W2RhAl3 (R-3m)

This crystal was modelled from Ta2CoAl3 (R-3m; itself a constructed crystal) by replacing Ta by W, then replacing Co by Rh.

How was it computed?
r2SCAN: meta-GGA DFT (VASP), gave the structure
PBEsol: plane-wave DFT (GPAW), relaxed for itself
RPA@r2SCAN: random-phase approximation (VASP), at the r2SCAN geometry
SevenNet-0: machine-learned potential, relaxed for itself

Computing times, on virtual CPUs of a shared AMD EPYC server
Method | k-points | One run
r2SCAN (VASP) | 9×9×9 | not given
r2SCAN (GPAW) | 9×9×9 | 4.2 min on 4 CPUs
PBEsol (GPAW) | 9×9×9 | 2.5 min on 2 CPUs
OFR2 (VASP) | 9×9×9 | not given
rSCAN (VASP) | 9×9×9 | not given
HSE06 (VASP) | 5×5×5 | not given
RPA@r2SCAN (VASP) | n/a | not given
SevenNet-0 | n/a | under 1 s on 1 CPU
One run is the wall time to compute the 6-atom cell from scratch, at fixed geometry with those k-points, plus any analysis of its bands, orbitals and charges, which differs between methods. The RPA's time for a cell covers about twenty starts of its program, on the primitive cell and several k-meshes, which count as one run.

The RPA's numerical error is about 5 meV per atom in a crystal with a clear gap and 15 in one without, or at times three times that, so it doesn't resolve smaller differences.

What does the calculation predict?
Property | Method and value
Formation energy (eV/atom) | r2SCAN gives −0.384, PBEsol gives −0.309, RPA@r2SCAN gives −0.314, SevenNet-0 gives −0.414
Volume per atom (Å³) | r2SCAN gives 14.34, PBEsol gives 14.30, SevenNet-0 gives 14.56
Bulk modulus (GPa) | SevenNet-0 gives 203

It has no band gap in r2SCAN.

What is known of its stability?
At 0 K, SevenNet-0 finds no imaginary vibration in a supercell of 48 atoms.

Where are the atoms?
Trigonal, R-3m (No. 166, hexagonal axes), with a = 5.066 Å, c = 11.617 Å
Al 9d (0, 1/2, 1/2)
Rh 3a (0, 0, 0)
W 6c (0, 0, 0.3835)